Relaxed surfaces of Ba2PtH4 (Pbcm)

Miller indices refer to the conventional cell with roughly a = 7.5 Å, b = 8.2 Å, c = 8.2 Å. A slab's termination, or an adsorbate's site, needn't be the most stable one. Unless it was free, the lattice is the bulk crystal's, which may come from another functional.

A (001) slab (16 Ba, 32 H and 8 Pt atoms), relaxed in r2SCAN with the first 18 atoms held:
56
Lattice="7.6902 0 0 0 8.3659 0 0 0 30.1934" pbc="T T F"
H 2.033 0.506 13.558
H 5.657 4.689 13.558
Ba 4.417 2.091 13.915
Ba 3.273 6.274 13.915
H 2.033 3.677 14.273
H 5.657 7.86 14.273
H 3.701 0.091 15.92
Ba 0.742 0.891 15.92
H 6.238 2.467 15.92
Pt 2.231 3.731 15.92
H 3.989 4.274 15.92
Ba 6.948 5.074 15.92
H 1.452 6.65 15.92
Pt 5.46 7.914 15.92
H 2.033 3.677 17.568
H 5.657 7.86 17.568
Ba 4.417 2.091 17.926
Ba 3.273 6.274 17.926
H 6.341 2.627 7.865
H 3.438 3.951 7.853
H 1.349 6.81 7.865
H 4.252 8.134 7.853
Ba 0.668 0.973 7.965
Ba 7.022 5.156 7.965
Pt 2.036 3.644 8.658
Pt 5.655 7.827 8.658
H 0.595 3.314 9.403
H 7.095 7.497 9.403
Ba 4.524 2.084 9.891
Ba 3.166 6.267 9.891
H 2.08 0.517 10.253
H 5.61 4.7 10.253
Pt 2.279 0.445 11.909
H 3.676 4.09 11.873
Pt 5.412 4.628 11.909
H 4.014 8.273 11.873
H 6.247 1.706 11.967
Ba 0.744 3.278 11.98
H 1.444 5.889 11.967
Ba 6.946 7.461 11.98
H 2.054 0.577 18.334
H 5.636 4.76 18.334
H 3.692 4.03 19.94
H 3.998 8.213 19.94
Pt 2.238 0.399 19.976
H 6.187 1.754 19.986
Pt 5.452 4.582 19.976
H 1.503 5.937 19.986
Ba 0.781 3.314 20.151
Ba 6.909 7.497 20.151
H 1.989 0.351 21.626
H 5.702 4.534 21.626
Ba 4.298 1.979 21.818
Ba 3.393 6.162 21.818
H 2.342 3.759 22.405
H 5.348 7.942 22.405

A (111) slab (24 Ba, 48 H and 12 Pt atoms), relaxed in r2SCAN:
84
Lattice="11.1115 0 0 5.3223 10.0399 0 0 0 29.2421" pbc="T T F"
Ba 12.825 8.664 8.203
H 7.112 4.025 8.41
Ba 8.197 6.628 8.618
H 6.421 8.908 8.691
H 12.586 3.183 8.84
H 10.951 6.965 8.823
H 9.576 3.926 8.874
Pt 5.149 7.937 9.122
Ba 4.502 4.648 9.189
H 14.78 7.167 9.216
Ba 10.527 1.289 9.336
H 9.567 9.17 9.334
Pt 8.037 3.683 9.729
H 8.317 0.05 10.069
Pt 2.383 2.566 10.082
Pt 10.58 8.199 10.219
H 5.905 7.015 10.473
Ba 11.383 5.003 10.786
H 3.604 1.981 11.043
H 9.263 7.137 11.023
Ba 6.162 1.246 11.16
H 8.7 3.182 11.198
H 3.094 5.383 11.233
H 11.828 7.716 11.22
H 12.126 2.363 11.303
Ba 7.611 9.618 11.393
H 10.771 0.049 11.655
Ba 14.47 7.99 11.91
Ba 7.261 5.332 12.53
H 5.809 3.124 13.037
H 9.897 5.391 13.143
Ba 3.068 3.541 13.223
H 7.171 0.122 13.424
H 4.246 0.728 13.36
H 12.408 5.892 13.413
H 7.74 7.833 13.44
Ba 10.196 1.794 13.576
H 1.699 1.095 13.733
Ba 10.468 8.094 13.731
H 4.417 6.104 14.028
Pt 11.103 4.788 14.096
Pt 2.951 0.514 14.639
Pt 13.483 9.525 14.603
Pt 5.331 5.252 15.146
H 12.016 3.936 15.214
Ba 5.966 1.946 15.511
H 14.735 8.945 15.509
Ba 6.238 8.246 15.666
H 8.694 2.207 15.803
H 4.026 4.148 15.829
H 9.263 9.918 15.818
H 12.188 9.312 15.882
Ba 13.366 6.499 16.019
H 6.537 4.649 16.099
H 10.625 6.916 16.205
Ba 9.173 4.708 16.712
Ba 1.964 2.05 17.332
H 5.663 9.991 17.587
Ba 8.823 0.422 17.849
H 4.308 7.677 17.939
H 4.605 2.324 18.022
H 13.34 4.657 18.009
H 7.734 6.858 18.044
Ba 10.272 8.794 18.082
H 7.171 2.903 18.219
H 12.83 8.059 18.199
Ba 5.051 5.037 18.456
H 10.529 3.025 18.769
Pt 5.854 1.841 19.023
Pt 14.051 7.474 19.16
H 8.117 9.99 19.173
Pt 8.396 6.357 19.513
H 6.866 0.87 19.908
Ba 5.907 8.751 19.906
H 1.654 2.873 20.026
Pt 11.285 2.103 20.12
Ba 11.932 5.391 20.053
H 5.483 3.075 20.419
H 6.858 6.114 20.368
H 3.848 6.857 20.402
H 10.013 1.132 20.551
Ba 8.237 3.412 20.624
H 9.321 6.015 20.832
Ba 3.609 1.376 21.039

A (011) slab (16 Ba, 32 H and 8 Pt atoms), relaxed in r2SCAN with the first 21 atoms held:
56
Lattice="7.6902 0 0 0 11.5895 0 0 0 27.0748" pbc="T T F"
Pt 5.46 1.062 11.42
Ba 0.742 6.539 11.724
H 5.657 8.688 11.946
H 1.452 0.149 12.295
H 2.033 3.388 12.463
H 5.657 2.162 12.647
H 6.238 5.401 12.815
H 2.033 8.452 13.163
Ba 6.948 10.601 13.385
Pt 2.231 4.489 13.69
H 3.989 10.024 13.939
Ba 3.273 1.266 14.002
Ba 4.417 7.06 14.002
H 3.989 4.097 14.065
Pt 2.231 9.632 14.315
Ba 6.948 3.519 14.619
H 2.033 5.668 14.841
H 6.238 8.719 15.19
H 5.657 0.369 15.357
H 2.033 10.732 15.542
H 1.452 2.382 15.71
H 3.792 4.247 7.84
H 0.631 0.45 8.131
Ba 4.212 1.535 8.31
Pt 1.991 11.124 8.349
Ba 3.362 7.224 8.39
H 3.388 10.199 8.399
Pt 2.48 4.389 8.841
Ba 7.146 9.524 9.021
H 5.766 6.481 9.517
H 1.115 4.58 9.749
H 1.528 8.237 9.836
H 5.942 2.393 10.042
H 5.626 11.356 10.372
Ba 0.808 1.921 10.475
Pt 5.499 7.555 10.753
H 3.699 1.405 11.012
H 3.716 7.109 11.103
Ba 4.448 4.314 11.205
Ba 3.273 10.092 11.215
H 5.444 5.295 15.831
H 3.94 1.733 16.494
Ba 0.803 7.776 16.519
H 3.815 6.995 16.716
Pt 5.489 1.192 16.815
Ba 3.174 4.205 16.92
Ba 4.435 9.687 16.885
Pt 5.577 6.391 17.048
H 6.456 0.046 17.567
Ba 1.191 0.63 17.623
H 1.346 5.659 17.973
H 5.55 2.199 18.131
H 2.013 9.74 18.068
H 5.982 7.415 18.303
H 1.449 2.94 18.748
Ba 7.067 4.519 18.856

A (011) slab (16 Ba, 32 H and 8 Pt atoms), relaxed in r2SCAN with the first 21 atoms held:
56
Lattice="7.6902 0 0 0 11.5895 0 0 0 27.0748" pbc="T T F"
Pt 5.46 1.062 11.42
Ba 0.742 6.539 11.724
H 5.657 8.688 11.946
H 1.452 0.149 12.295
H 2.033 3.388 12.463
H 5.657 2.162 12.647
H 6.238 5.401 12.815
H 2.033 8.452 13.163
Ba 6.948 10.601 13.385
Pt 2.231 4.489 13.69
H 3.989 10.024 13.939
Ba 3.273 1.266 14.002
Ba 4.417 7.06 14.002
H 3.989 4.097 14.065
Pt 2.231 9.632 14.315
Ba 6.948 3.519 14.619
H 2.033 5.668 14.841
H 6.238 8.719 15.19
H 5.657 0.369 15.357
H 2.033 10.732 15.542
H 1.452 2.382 15.71
H 3.797 4.232 7.869
H 0.599 0.425 8.108
Ba 4.218 1.52 8.299
Pt 1.979 11.128 8.347
Ba 3.354 7.222 8.385
H 3.39 10.226 8.406
Pt 2.475 4.379 8.855
Ba 7.146 9.491 8.98
H 5.759 6.461 9.536
H 1.102 4.571 9.753
H 1.532 8.24 9.848
H 5.936 2.374 10.059
Ba 0.812 1.897 10.45
H 5.654 11.349 10.383
Pt 5.495 7.545 10.764
H 3.703 1.39 11.037
H 3.715 7.106 11.12
Ba 4.449 4.311 11.197
Ba 3.28 10.089 11.198
H 4.85 2.46 15.877
H 5.395 5.259 15.865
Ba 0.75 7.707 16.469
H 3.753 6.948 16.734
Pt 5.485 1.262 16.774
Ba 3.107 4.175 16.929
Ba 4.308 9.652 16.864
Pt 5.519 6.373 17.067
Ba 0.946 0.582 17.541
H 5.999 0.035 17.763
H 1.289 5.626 18.003
H 1.826 9.706 18.024
H 5.371 2.218 18.107
H 5.91 7.422 18.306
H 1.32 2.86 18.685
Ba 6.996 4.503 18.858
